Relaxed structures: amorphous Ge26Si26Se48

A learned potential made each cell by melting and quenching, and DFT then relaxed it at 0 K.

A cell of the glass, with its volume free (26 Ge, 48 Se and 26 Si atoms), relaxed in r2SCAN+rVV10:
100
Lattice="13.8537 0 0 0 13.8537 0 0 0 13.8537" pbc="T T T"
Si 1.422 0.815 0.213
Se 5.405 11.509 0.58
Ge 3.353 8.567 0.742
Si 5.072 1.461 0.979
Se 5.089 3.786 1.129
Se 13.58 7.58 1.209
Si 6.725 9.768 1.177
Ge 1.906 10.627 1.164
Se 13.477 13.804 1.194
Ge 1.773 4.114 1.471
Ge 1.945 6.695 1.484
Se 10.028 7.521 1.501
Ge 9.169 0.644 1.652
Se 11.79 10.784 1.691
Se 8.575 4.381 1.807
Si 3.057 0.59 1.867
Se 5.429 8.002 1.879
Se 13.094 3.947 2.131
Si 13.782 9.64 2.203
Se 6.614 0.986 2.646
Si 6.702 3.349 2.696
Si 10.162 9.495 2.676
Se 8.177 10.644 2.76
Ge 3.139 12.065 2.807
Si 9.203 6.166 3.146
Ge 13.498 1.447 3.234
Se 2.315 2.07 3.589
Se 2.59 6.488 3.873
Ge 4.663 10.405 4.31
Se 1.181 12.773 4.304
Se 7.739 7.257 4.504
Ge 0.254 9.044 4.531
Se 9.397 2.616 4.646
Se 10.853 5.75 4.691
Ge 0.041 6.406 4.671
Se 6.038 3.964 4.759
Se 10.812 9.475 4.87
Ge 2.723 8.781 4.955
Ge 2.34 0.635 5.638
Si 9.771 7.565 5.557
Se 10.966 13.592 5.591
Si 7.509 2.604 5.938
Ge 0.243 11.13 5.946
Se 6.881 0.407 5.971
Se 12.959 2.934 6.03
Si 10.885 1.908 6.225
Ge 4.411 11.35 6.638
Ge 4.612 13.785 6.684
Se 3.645 3.877 7.008
Ge 12.846 13.026 6.968
Si 0.383 1.26 7.055
Se 0.406 6.215 7.068
Ge 2.371 7.555 7.215
Se 8.435 10.798 7.267
Se 6.106 6.577 7.452
Ge 2.091 11.183 7.522
Se 9.982 7.304 7.776
Se 7.903 3.606 7.945
Si 3.975 5.96 8
Si 9.996 2.701 8.29
Ge 4.731 9.847 8.614
Si 8.662 8.976 8.67
Se 4.414 0.675 8.925
Si 3.232 2.608 8.853
Si 2.133 9.272 8.885
Se 13.54 9.084 9.021
Si 9.525 11.78 9.008
Si 11.778 12.43 8.99
Se 0.958 2.276 9.05
Se 11.443 4.251 9.213
Ge 6.444 8.22 9.188
Se 1.258 12.586 9.317
Se 8.192 13.514 9.677
Si 9.881 1.165 10.005
Si 13.406 11.105 9.952
Si 3.887 5.715 10.361
Se 11.921 0.304 10.461
Se 9.672 9.998 10.461
Se 4.688 11.391 10.525
Se 4.053 3.474 10.789
Se 8.861 6.316 10.89
Si 2.811 10.154 11.036
Si 10.384 4.698 11.238
Ge 5.62 7.128 11.272
Se 2.065 6.558 11.478
Ge 9.588 2.555 11.914
Ge 3.649 8.281 12.181
Se 13.188 11.123 12.25
Se 2.344 13.518 12.34
Ge 6.88 11.663 12.374
Se 5.766 0.889 12.738
Se 12.014 5.421 12.728
Si 1.564 11.351 12.692
Se 1.026 2.964 13.029
Ge 7.435 6.699 12.969
Se 7.888 9.293 13.133
Ge 8.028 1.458 13.425
Se 11.306 1.749 13.432
Se 9.011 13.042 13.501
Si 12.683 3.507 13.759

A cell of the glass, with its volume free (26 Ge, 48 Se and 26 Si atoms), relaxed in r2SCAN+rVV10:
100
Lattice="14.008 0 0 0 14.008 0 0 0 14.008" pbc="T T T"
Si 3.125 10.803 0.015
Se 1.812 4.988 0.238
Si 13.61 1.024 0.431
Ge 8.12 11.779 0.381
Se 13.639 12.731 0.375
Se 1.274 9.491 0.47
Se 8.285 0.299 0.603
Ge 8.619 7.405 1.09
Se 11.567 1.794 1.202
Si 10.618 8.872 1.43
Si 6.338 10.647 1.444
Se 3.374 12.648 1.393
Ge 10.107 11.172 1.602
Se 1.187 1.793 1.866
Se 9.104 5.29 2.238
Se 3.582 6.988 2.62
Ge 1.749 8.496 2.589
Ge 7.14 8.729 2.606
Se 12.757 5.431 2.805
Si 4.967 11.842 2.859
Ge 8.698 0.064 3.181
Se 5.18 1.765 3.193
Ge 12.227 9.099 3.172
Si 13.813 7.354 3.423
Ge 6.25 13.696 3.737
Si 10.651 5.833 3.786
Si 5.079 8.31 3.751
Ge 10.381 12.28 3.758
Se 0.642 12.215 3.869
Se 8.897 2.271 4.012
Ge 1.941 10.252 4.345
Ge 12.588 11.189 4.418
Si 10.589 8.066 4.532
Ge 8.434 9.088 4.638
Se 12.729 1.704 4.694
Ge 4.345 10.46 4.736
Se 6.508 4.853 4.869
Si 10.692 2.447 5.386
Se 8.775 11.384 5.384
Se 2.532 1.169 5.487
Si 4.769 1.678 5.454
Si 5.834 6.963 5.488
Se 0.65 7.061 5.606
Se 10.341 4.689 5.778
Se 6.113 13.951 6.118
Si 5.12 3.815 6.372
Se 3.056 4.802 6.393
Ge 1.166 9.304 6.481
Se 7.46 8.113 6.616
Se 11.308 8.196 6.732
Ge 12.794 10.182 6.686
Si 12.92 1.461 6.999
Si 4.107 6.772 6.997
Ge 12.82 6.087 7.174
Ge 5.029 10.506 7.309
Se 10.68 1.514 7.489
Si 1.763 1.406 7.635
Se 0.175 13.723 7.741
Se 0.234 3.137 7.873
Ge 3.18 8.843 7.915
Ge 9.458 10.676 8.012
Se 11.749 11.554 8.282
Se 3.276 12.013 8.503
Si 5.523 4.137 8.655
Se 8.461 12.801 8.943
Se 5.31 6.421 9.021
Se 3.382 1.119 9.235
Se 13.547 7.395 9.194
Se 7.545 3.168 9.264
Ge 2.411 6.909 9.458
Se 9.914 8.136 9.911
Se 10.994 4.653 9.986
Si 3.947 3.165 10.078
Se 5.831 9.985 10.238
Si 11.701 6.831 10.439
Si 4.243 11.659 10.512
Ge 8.495 5.264 10.589
Si 7.266 11.809 10.553
Se 2.036 4.239 10.72
Se 5.682 13.258 11.393
Se 10.775 1.193 11.604
Ge 7.43 2.077 11.669
Se 2.631 7.734 11.755
Se 2.428 11.446 11.908
Se 11.147 11.091 12.029
Si 5.156 3.005 12.072
Ge 8.614 8.123 12.179
Ge 8.618 10.732 12.227
Si 2.971 5.599 12.358
Se 0.324 1.93 12.478
Ge 11.089 3.594 12.468
Se 5.222 5.24 12.614
Se 12.512 7.065 12.57
Se 8.587 4.024 12.847
Ge 10.879 8.684 13.104
Se 3.994 1.768 13.631
Si 10.507 0.446 13.688
Si 1.943 2.729 13.909
Se 5.028 9.535 13.93
Si 11.438 12.327 13.988

A cell of the glass, with its volume free (26 Ge, 48 Se and 26 Si atoms), relaxed in r2SCAN+rVV10:
100
Lattice="14.0127 0 0 0 14.0127 0 0 0 14.0127" pbc="T T T"
Ge 0.696 5.183 0.009
Se 9.069 3.259 0.167
Se 7.209 0.141 0.399
Se 12.452 13.965 0.416
Se 12.759 3.491 0.488
Se 1.967 1.695 0.677
Se 5.345 3.319 1.137
Ge 11.577 7.799 1.217
Se 12.775 9.832 1.156
Se 3.818 9.747 1.438
Se 9.212 11.611 1.946
Si 3.461 11.953 1.946
Se 0.578 6.448 2.177
Se 1.27 12.203 2.421
Ge 8.625 3.743 2.498
Si 1.638 0.446 2.582
Si 6.734 0.243 2.685
Ge 8.306 6.213 2.679
Si 12.805 3.072 2.796
Si 6.546 2.603 2.979
Ge 11.35 10.788 3.009
Ge 10.647 6.859 3.396
Si 4.768 13.133 3.52
Si 8.561 13.068 3.539
Ge 10.56 2.746 3.581
Ge 13.707 1.053 3.666
Si 0.008 4.863 3.695
Se 6.427 9.18 3.687
Ge 12.231 13.083 3.748
Se 3.388 0.919 3.966
Ge 5.335 5.759 4.102
Ge 10.302 0.435 4.385
Se 2.069 4.149 4.432
Se 5.656 3.365 4.907
Se 10.124 8.757 4.917
Ge 12.314 5.882 5.07
Se 1.872 9.595 5.138
Se 7.681 6.021 5.182
Si 7.938 8.296 5.17
Si 4.638 12.001 5.602
Se 8.036 12.191 5.597
Se 10.827 3.956 5.713
Si 5.485 9.801 5.696
Se 12.675 11.681 5.769
Ge 7.083 0.483 5.927
Ge 0.206 1.475 5.994
Se 4.012 6.287 6.197
Si 3.628 8.504 6.25
Si 2.437 11.546 6.297
Ge 1.57 3.368 6.682
Si 10.363 0.471 6.786
Ge 12.041 2.161 6.943
Ge 13.36 7.209 6.948
Se 7.204 9.216 7.136
Ge 1.277 13.55 7.058
Se 5.294 13.27 7.451
Si 11.696 12.659 7.566
Se 8.504 1.338 7.751
Ge 0.036 4.955 7.902
Se 3.475 2.68 8.046
Si 3.282 0.404 8.156
Se 3.207 8.542 8.513
Si 2.524 10.726 8.518
Se 11.472 7.268 8.617
Ge 5.975 6.799 8.733
Se 10.568 11.024 8.769
Se 12.505 3.362 8.899
Ge 13.713 12.997 8.857
Se 0.365 10.695 9.31
Se 7.869 5.116 9.457
Se 0.735 5.81 10.099
Si 3.88 11.606 10.243
Se 7.665 12.828 10.196
Se 10.791 0.566 10.387
Si 12.692 6.708 10.403
Se 6.966 8.673 10.409
Si 9.927 12.462 10.435
Se 3.458 13.885 10.431
Se 4.523 5.716 10.713
Ge 6.254 10.994 10.808
Si 12.978 13.909 10.969
Si 6.518 4.692 11.213
Se 0.143 1.789 11.538
Se 6.404 2.445 11.649
Ge 9.107 6.877 11.631
Ge 10.602 9.235 11.701
Se 11.39 5.385 11.885
Se 2.957 10.224 11.854
Se 13.119 8.435 11.985
Ge 5.462 7.685 12.243
Se 10.625 11.627 12.5
Ge 13.159 12.177 12.761
Se 7.198 5.915 13.061
Se 6.555 10.627 13.168
Si 12.722 6.596 13.45
Si 4.34 10.868 13.549
Si 13.883 1.531 13.783
Se 9.593 8.369 13.827
Si 6.982 2.353 13.877
Se 3.81 13.017 13.961

A cell of the glass, with its volume free (26 Ge, 48 Se and 26 Si atoms), relaxed in r2SCAN+rVV10:
100
Lattice="13.8115 0 0 0 13.8115 0 0 0 13.8115" pbc="T T T"
Si 11.813 0.44 0.149
Se 13.626 6.425 0.324
Si 6.364 6.68 0.273
Se 4.666 5.179 0.628
Se 10.983 9.372 0.686
Se 8.367 5.899 1.071
Se 7.516 0.089 1.242
Si 5.778 8.789 1.15
Ge 12.523 4.376 1.567
Se 7.581 10.085 1.578
Si 3.581 0.422 1.677
Se 13.707 11.448 1.732
Si 4.44 12.071 1.678
Ge 1.252 1.077 2.057
Se 1.669 3.436 2.163
Si 11.338 0.301 2.466
Ge 12.621 9.393 2.576
Ge 7.286 2.046 2.829
Se 10.221 2.324 2.836
Se 11.177 6.291 2.802
Ge 13.68 7.062 2.771
Ge 6.599 12.057 2.801
Si 4.539 5.387 2.867
Se 3.083 10.699 2.974
Si 4.484 8.894 3.136
Se 10.097 12.343 3.077
Se 4.567 1.5 3.49
Se 3.081 7.112 3.501
Si 3.414 3.525 3.604
Si 13.314 0.703 3.725
Se 6.458 5.371 4.055
Ge 11.438 9.966 4.729
Se 7.313 0.676 5.014
Si 11.354 5.516 4.979
Se 13.419 4.535 5.098
Se 13.343 12.656 5.135
Si 10.498 2.31 5.16
Se 5.726 8.949 5.155
Se 9.489 8.608 5.286
Si 12.833 2.354 5.38
Ge 10.744 12.254 5.602
Se 9.569 4.315 5.711
Se 3.087 3.908 5.776
Ge 6.052 11.393 5.801
Se 13.081 8.638 6.036
Si 9.293 0.514 6.068
Ge 5.114 5.377 6.148
Se 2.76 0.016 6.224
Si 11.172 7.414 6.3
Se 2.244 10.15 6.5
Ge 3.992 7.788 6.674
Si 3.765 11.82 6.866
Si 0.661 13.515 7.053
Se 13.667 1.819 7.454
Se 6.588 4.004 7.542
Ge 9.876 11.067 7.942
Ge 7.332 10.631 7.961
Se 0.685 5.763 8.324
Si 8.834 0.665 8.394
Si 10.803 7.152 8.585
Se 5.44 8.598 8.607
Ge 0.929 9.955 8.642
Se 13.726 12.269 8.735
Se 6.582 0.646 8.875
Se 8.835 6.116 9.031
Se 9.771 2.642 9.065
Se 3.459 3.504 9.081
Si 3.947 12.149 9.194
Si 5.405 4.632 9.376
Ge 10.745 9.345 9.595
Se 9.93 12.886 9.574
Ge 6.285 12.183 9.652
Ge 12.693 6.247 9.788
Si 2.01 4.972 10.014
Si 4.968 6.858 10.036
Se 3.161 0.213 10.166
Ge 11.64 1.684 10.275
Se 2.868 10.413 10.253
Ge 12.487 4.066 10.963
Se 2.941 6.761 11.099
Si 8.594 7.028 11.107
Ge 12.603 8.447 11.053
Se 8.902 9.275 11.194
Se 6.504 4.145 11.357
Se 0.966 3.761 11.611
Si 6.472 6.456 11.754
Ge 2.19 12.397 11.783
Se 6.546 12.159 12.14
Se 0.341 9.748 12.365
Se 11.42 12.427 12.61
Se 10.3 1.805 12.825
Ge 6.435 0.869 12.874
Ge 9.724 5.852 12.901
Ge 11.619 7.433 13.114
Ge 4.288 11.635 13.102
Ge 11.326 4.045 13.151
Se 4.376 9.221 13.189
Se 3.988 1.305 13.46
Se 0.162 1.13 13.689
Si 12.632 10.833 13.653

A cell of the glass, with its volume free (26 Ge, 48 Se and 26 Si atoms), relaxed in r2SCAN+rVV10:
100
Lattice="14.0858 0 0 0 14.0858 0 0 0 14.0858" pbc="T T T"
Se 11.301 1.486 0.029
Ge 9.843 7.536 0.055
Se 0.994 2.231 0.224
Si 5.938 12.985 0.27
Se 8.729 4.061 0.595
Ge 11.885 8.941 0.573
Se 12.587 4.855 0.839
Se 2.051 6.519 0.829
Ge 5.207 9.05 0.918
Ge 11.333 11.322 0.923
Se 4.664 3.851 1.067
Ge 7.791 11.882 1.441
Se 1.638 10.084 1.538
Se 4.073 13.268 1.5
Se 13.435 12.581 1.691
Ge 3.863 10.9 2.015
Ge 11.723 0.343 2.098
Ge 3.722 5.722 2.313
Ge 8.934 7.916 2.323
Ge 9.878 12.72 2.447
Ge 5.441 7.495 2.826
Se 12.764 8.444 2.771
Ge 7.407 9.845 2.913
Si 11.977 5.121 3.001
Se 7.422 6.237 3.13
Si 10.969 7.183 3.446
Se 2.369 2.392 3.796
Se 10.725 3.377 3.857
Si 12.376 1.762 4.022
Ge 2.217 5.738 4.267
Ge 13.891 5.199 4.491
Ge 3.838 11.02 4.499
Se 2.41 8.115 4.638
Si 4.629 8.77 4.686
Se 12.042 11.323 4.883
Ge 0.265 2.813 5.021
Se 8.765 10.029 5.001
Ge 9.713 12.393 4.961
Se 5.857 2.78 5.181
Se 5.832 12.274 5.208
Si 3.623 2.976 5.604
Se 10.781 7.146 5.718
Se 0.711 13.594 5.657
Ge 1.526 10.911 5.909
Se 11.493 0.833 5.983
Si 12.989 6.614 6.278
Si 6.917 10.607 6.307
Si 12.72 12.99 6.323
Se 3.063 5.016 6.408
Se 5.844 8.596 6.647
Ge 13.857 8.802 7.016
Se 3.017 1.351 7.154
Ge 0.339 1.503 7.24
Ge 11.607 10.112 7.176
Se 8.199 0.703 7.258
Ge 6.544 2.404 7.465
Ge 2.19 8.283 7.661
Se 2.729 10.669 7.949
Se 12.872 5.182 8.072
Se 7.992 11.144 8.297
Se 8.729 5.842 8.418
Se 12.397 12.248 8.387
Si 4.754 1.338 8.665
Se 5.065 13.175 8.842
Si 7.325 13.287 8.755
Ge 7.191 4.181 9.115
Se 0.238 8.517 9.505
Se 5.162 5.423 9.556
Si 12.859 6.799 9.664
Se 11.02 8.173 9.846
Si 9.629 6.48 10.429
Se 8.266 13.628 10.824
Si 4.815 1.889 10.92
Se 10.311 2.814 10.92
Se 13.738 1.605 11.096
Se 2.136 4.214 11.075
Ge 7.998 3.329 11.295
Si 4.412 4.172 11.329
Se 13.106 5.488 11.52
Se 6.617 8.468 11.471
Si 10.912 4.899 11.623
Si 6.953 1.211 11.685
Se 3.264 0.669 12.02
Se 2.815 8.763 11.979
Si 1.614 2.253 12.099
Si 8.342 7.153 12.245
Se 1.294 11.971 12.405
Se 5.341 11.738 12.512
Se 11.583 12.038 12.7
Si 7.5 5.048 12.978
Se 13.597 8.566 13.06
Si 6.58 9.94 13.208
Si 13.38 1.089 13.294
Si 5.138 5.175 13.328
Si 1.349 9.881 13.379
Si 13.562 12.869 13.43
Se 8.666 10.735 13.559
Ge 3.878 7.405 13.68
Si 10.563 5.251 13.928
Se 6.902 0.968 13.957

A cell of the glass, with its volume free (26 Ge, 48 Se and 26 Si atoms), relaxed in r2SCAN+rVV10:
100
Lattice="13.8456 0 0 0 13.8456 0 0 0 13.8456" pbc="T T T"
Ge 13.095 6.46 0.276
Si 4.932 2.993 0.574
Si 3.152 5.537 0.595
Ge 2.977 9.225 0.581
Ge 6.175 13.25 0.695
Se 8.852 8.157 0.942
Ge 12.774 8.933 0.889
Ge 5.899 7.557 1.232
Si 0.497 11.916 1.272
Ge 5.27 10.063 1.35
Ge 0.339 2.595 1.475
Ge 2.749 3.448 1.63
Si 2.434 13.227 1.64
Se 8.265 13.77 1.73
Se 8.642 3.988 1.913
Se 3.439 7.267 2.125
Se 1.067 9.778 2.05
Ge 11.204 10.508 2.168
Si 6.519 3.167 2.306
Ge 4.552 12.289 2.324
Se 12.598 12.456 2.612
Si 7.455 8.333 2.928
Se 0.01 4.697 3.092
Se 11.434 1.869 3.178
Si 7.014 1.091 3.272
Se 1.608 0.6 3.446
Se 7.405 10.474 3.645
Si 9.618 3.114 3.806
Se 5.728 4.642 3.867
Ge 3.589 3.604 3.951
Si 5.263 13.646 4.186
Ge 9.767 10.57 4.279
Si 12.471 3.508 4.388
Se 8.501 7.096 4.564
Si 3.47 1.267 4.657
Ge 12.889 7.613 4.727
Se 8.218 1.809 5.054
Se 10.64 4.612 5.206
Se 1.217 8.823 5.205
Se 10.177 12.731 5.246
Se 2.477 5.272 5.448
Se 5.034 7.928 5.703
Ge 11.265 9.273 5.913
Se 13.668 12.435 6.038
Se 13.693 2.589 6.115
Se 6.053 12.809 6.154
Si 7.236 7.825 6.384
Si 11.597 11.561 6.66
Ge 11.944 0.767 6.948
Se 2.971 1.11 6.854
Si 4.002 6.274 6.95
Se 13.083 6.414 7.085
Se 3.066 11.106 7.184
Se 7.123 4.215 7.42
Ge 0.878 8.146 7.387
Se 7.854 9.748 7.446
Ge 0.948 4.461 7.478
Si 4.173 13.083 7.454
Si 0.975 11.715 7.887
Ge 10.045 8.835 8.038
Si 7.669 6.328 8.102
Se 9.679 1.939 8.163
Si 5.237 4.968 8.476
Se 9.831 6.495 8.642
Se 2.705 7.262 8.576
Ge 8.698 13.461 8.572
Ge 5.863 1.677 8.77
Se 0.026 9.842 8.874
Ge 10.922 12.253 8.909
Si 12.521 0.107 9.398
Se 1.012 13.381 9.412
Se 4.102 3.368 9.55
Se 12.302 3.846 9.646
Se 4.74 13.398 9.592
Se 6.132 6.648 9.776
Si 11.123 1.9 9.917
Ge 10.771 10.086 10.178
Ge 6.756 1.586 11.148
Se 8.586 9.312 11.187
Se 8.485 13.615 11.188
Se 1.286 5.036 11.251
Si 12.885 4.827 11.617
Si 9.893 1.55 11.854
Se 11.939 6.864 11.93
Ge 13.146 0.118 11.951
Se 8.285 3.125 12.258
Se 2.157 8.419 12.324
Ge 12.518 9.868 12.285
Se 1.263 1.602 12.448
Se 2.494 11.856 12.374
Si 0.175 11.853 12.823
Ge 5.113 1.019 13.012
Si 1.464 6.371 13.085
Se 5.005 4.968 13.18
Si 2.812 0.148 13.26
Si 8.692 9.933 13.321
Se 6.545 11.105 13.303
Se 11.327 0.904 13.488
Se 10.443 11.349 13.721
Se 12.441 4.075 13.774
